Relaxed structures: Fm-3m Pd(110) on Pcca BiGaO3(001)

8 cells of Pd(110) on 3 of BiGaO3(001), with [1-10] along [100]; the film is strained by −1.0% and −1.8% in the plane and +1.8% along its normal. The learned potential PET-MAD placed the film on the substrate, for up to three pairs of terminations. DFT then relaxed up to 6 Å on each side of the interface, with the rest of the substrate held and the rest of the film rigid, and the same atoms of each slab alone.

The interface (Bi24Ga24O72Pd72), relaxed in r2SCAN+rVV10:
192
Lattice="0 5.4134 0 -15.4294 0 0 0 0 46.08" pbc="T T F"
O -12.032 3.028 7.034
O -6.889 3.028 7.034
O -1.746 3.028 7.034
Bi -10.56 4.145 8.044
Bi -5.417 4.145 8.044
Bi -0.274 4.145 8.044
Ga -12.72 2.04 8.375
Ga -7.577 2.04 8.375
Ga -2.434 2.04 8.375
O -14.514 2.176 8.692
O -9.371 2.176 8.692
O -4.228 2.176 8.692
O -11.798 0.543 8.963
O -6.655 0.543 8.963
O -1.512 0.543 8.963
O -11.81 3.261 9.66
O -6.667 3.261 9.66
O -1.524 3.261 9.66
O -14.548 4.848 10.155
O -9.405 4.848 10.155
O -4.262 4.848 10.155
Bi -10.368 1.34 10.462
Bi -5.225 1.34 10.462
Bi -0.081 1.34 10.462
Ga -12.977 4.161 10.805
Ga -7.834 4.161 10.805
Ga -2.691 4.161 10.805
O -13.55 2.678 11.818
O -8.406 2.678 11.818
O -3.263 2.678 11.818
O -12.117 5.403 11.878
O -6.973 5.403 11.878
O -1.83 5.403 11.878
Ga -12.858 1.353 12.931
Ga -7.715 1.353 12.931
Ga -2.572 1.353 12.931
Bi -10.286 4.06 13.196
Bi -5.143 4.06 13.196
Bi 0 4.06 13.196
O -14.242 0.512 13.817
O -9.099 0.512 13.817
O -3.956 0.512 13.817
O -11.473 2.194 13.817
O -6.33 2.194 13.817
O -1.187 2.194 13.817
O -14.242 3.219 14.825
O -9.099 3.219 14.825
O -3.956 3.219 14.825
O -11.473 4.901 14.825
O -6.33 4.901 14.825
O -1.187 4.901 14.825
Bi -10.286 1.353 15.446
Bi -5.143 1.353 15.446
Bi 0 1.353 15.446
Ga -12.858 4.06 15.711
Ga -7.715 4.06 15.711
Ga -2.572 4.06 15.711
O -13.576 0 16.79
O -8.432 0 16.79
O -3.289 0 16.79
O -12.14 2.707 16.79
O -6.997 2.707 16.79
O -1.854 2.707 16.79
Ga -12.858 1.353 17.87
Ga -7.715 1.353 17.87
Ga -2.572 1.353 17.87
Bi -10.286 4.06 18.135
Bi -5.143 4.06 18.135
Bi 0 4.06 18.135
O -11.473 0.512 18.756
O -6.33 0.512 18.756
O -1.187 0.512 18.756
O -14.242 2.194 18.756
O -9.099 2.194 18.756
O -3.956 2.194 18.756
O -11.473 3.219 19.764
O -6.33 3.219 19.764
O -1.187 3.219 19.764
O -14.242 4.901 19.764
O -9.099 4.901 19.764
O -3.956 4.901 19.764
Bi -10.286 1.353 20.385
Bi -5.143 1.353 20.385
Bi 0 1.353 20.385
Ga -12.858 4.06 20.65
Ga -7.715 4.06 20.65
Ga -2.572 4.06 20.65
O -13.594 2.703 21.704
O -8.397 2.702 21.741
O -3.327 2.709 21.7
O -12.129 5.402 21.736
O -1.852 5.393 21.731
O -7.037 5.396 21.762
Ga -2.536 1.417 22.747
Ga -12.757 1.435 22.764
Ga -7.667 1.384 22.841
Bi -0.009 4.061 23.016
Bi -5.234 4.043 23.143
Bi -10.114 4.085 23.142
O -1.005 2.161 23.457
O -6.174 2.117 23.63
O -11.309 2.201 23.586
O -3.727 0.444 23.778
O -13.989 0.485 23.806
O -8.976 0.544 23.815
O -14.064 3.205 24.57
O -8.828 3.181 24.691
O -3.82 3.229 24.667
O -11.273 4.855 24.829
O -6.258 4.918 24.831
O -0.997 4.864 24.777
Ga -13.058 4.668 25.026
Ga -2.796 4.704 25.027
Bi -10.123 1.436 25.408
Bi -15.341 1.518 25.442
Bi -5.162 1.459 25.593
Ga -7.673 4.132 25.813
O -13.669 0.38 26.323
O -3.27 0.5 26.319
O -8.603 0.155 26.582
Pd -6.64 2.833 27.712
Pd -6.674 0.145 27.874
Pd -14.249 2.722 28.042
Pd -10.351 2.674 27.962
Pd -2.646 2.755 27.997
Pd -10.233 5.346 28.018
Pd -2.694 0.043 28.166
Pd -14.189 5.413 28.209
Pd -4.713 4.106 29.233
Pd -4.705 1.411 29.256
Pd -12.218 4.057 29.341
Pd -12.231 1.362 29.367
Pd -8.429 1.395 29.403
Pd -0.743 1.388 29.403
Pd -8.402 4.06 29.392
Pd -0.749 4.072 29.38
Pd -6.511 2.733 30.713
Pd -2.731 2.731 30.736
Pd -14.208 0.006 30.784
Pd -10.344 0.015 30.796
Pd -6.513 0.029 30.761
Pd -2.715 0.016 30.767
Pd -14.209 2.72 30.784
Pd -10.352 2.723 30.774
Pd -4.608 1.374 32.146
Pd -4.611 4.076 32.143
Pd -12.29 1.368 32.171
Pd -8.427 1.375 32.176
Pd -0.748 1.37 32.16
Pd -12.289 4.072 32.158
Pd -8.427 4.075 32.17
Pd -0.746 4.074 32.15
Pd -14.232 0.014 33.565
Pd -10.375 0.014 33.565
Pd -6.517 0.014 33.565
Pd -2.66 0.014 33.565
Pd -14.232 2.721 33.565
Pd -10.375 2.721 33.565
Pd -6.517 2.721 33.565
Pd -2.66 2.721 33.565
Pd -12.303 1.367 34.937
Pd -8.445 1.367 34.937
Pd -4.588 1.367 34.937
Pd -0.731 1.367 34.937
Pd -12.303 4.074 34.937
Pd -8.445 4.074 34.937
Pd -4.588 4.074 34.937
Pd -0.731 4.074 34.937
Pd -14.232 0.015 36.335
Pd -10.374 0.015 36.335
Pd -6.517 0.015 36.335
Pd -2.659 0.015 36.335
Pd -14.232 2.722 36.335
Pd -10.374 2.722 36.335
Pd -6.517 2.722 36.335
Pd -2.659 2.722 36.335
Pd -12.302 1.366 37.764
Pd -8.444 1.366 37.764
Pd -4.587 1.366 37.764
Pd -0.73 1.366 37.764
Pd -12.302 4.073 37.764
Pd -8.444 4.073 37.764
Pd -4.587 4.073 37.764
Pd -0.73 4.073 37.764
Pd -14.229 0.011 39.071
Pd -10.372 0.011 39.071
Pd -6.515 0.011 39.071
Pd -2.657 0.011 39.071
Pd -14.229 2.718 39.071
Pd -10.372 2.718 39.071
Pd -6.515 2.718 39.071
Pd -2.657 2.718 39.071

The strained slab of Fm-3m Pd(110) alone (Pd72), relaxed in r2SCAN+rVV10:
72
Lattice="0 5.4134 0 -15.4294 0 0 0 0 25.6" pbc="T T F"
Pd -14.218 0.032 7.294
Pd -10.361 0.032 7.294
Pd -6.504 0.032 7.294
Pd -2.646 0.032 7.294
Pd -14.218 2.739 7.294
Pd -10.361 2.739 7.294
Pd -6.504 2.739 7.294
Pd -2.646 2.739 7.294
Pd -12.29 1.385 8.592
Pd -8.432 1.385 8.592
Pd -4.575 1.385 8.592
Pd -0.718 1.385 8.592
Pd -12.29 4.092 8.592
Pd -8.432 4.092 8.592
Pd -4.575 4.092 8.592
Pd -0.718 4.092 8.592
Pd -14.219 0.032 10.018
Pd -10.362 0.032 10.018
Pd -6.504 0.032 10.018
Pd -2.647 0.032 10.018
Pd -14.219 2.739 10.018
Pd -10.362 2.739 10.018
Pd -6.504 2.739 10.018
Pd -2.647 2.739 10.018
Pd -12.29 1.386 11.404
Pd -8.433 1.386 11.404
Pd -4.576 1.386 11.404
Pd -0.718 1.386 11.404
Pd -12.29 4.092 11.404
Pd -8.433 4.092 11.404
Pd -4.576 4.092 11.404
Pd -0.718 4.092 11.404
Pd -14.219 0.033 12.805
Pd -10.362 0.033 12.805
Pd -6.504 0.033 12.805
Pd -2.647 0.033 12.805
Pd -14.219 2.74 12.805
Pd -10.362 2.74 12.805
Pd -6.504 2.74 12.805
Pd -2.647 2.74 12.805
Pd -12.29 1.386 14.177
Pd -8.432 1.386 14.177
Pd -4.575 1.386 14.177
Pd -0.718 1.386 14.177
Pd -12.29 4.092 14.177
Pd -8.432 4.092 14.177
Pd -4.575 4.092 14.177
Pd -0.718 4.092 14.177
Pd -14.219 0.034 15.575
Pd -10.361 0.034 15.575
Pd -6.504 0.034 15.575
Pd -2.646 0.034 15.575
Pd -14.219 2.74 15.575
Pd -10.361 2.74 15.575
Pd -6.504 2.74 15.575
Pd -2.646 2.74 15.575
Pd -12.289 1.385 17.004
Pd -8.431 1.385 17.004
Pd -4.574 1.385 17.004
Pd -0.717 1.385 17.004
Pd -12.289 4.091 17.004
Pd -8.431 4.091 17.004
Pd -4.574 4.091 17.004
Pd -0.717 4.091 17.004
Pd -14.216 0.03 18.311
Pd -10.359 0.03 18.311
Pd -6.502 0.03 18.311
Pd -2.644 0.03 18.311
Pd -14.216 2.737 18.311
Pd -10.359 2.737 18.311
Pd -6.502 2.737 18.311
Pd -2.644 2.737 18.311
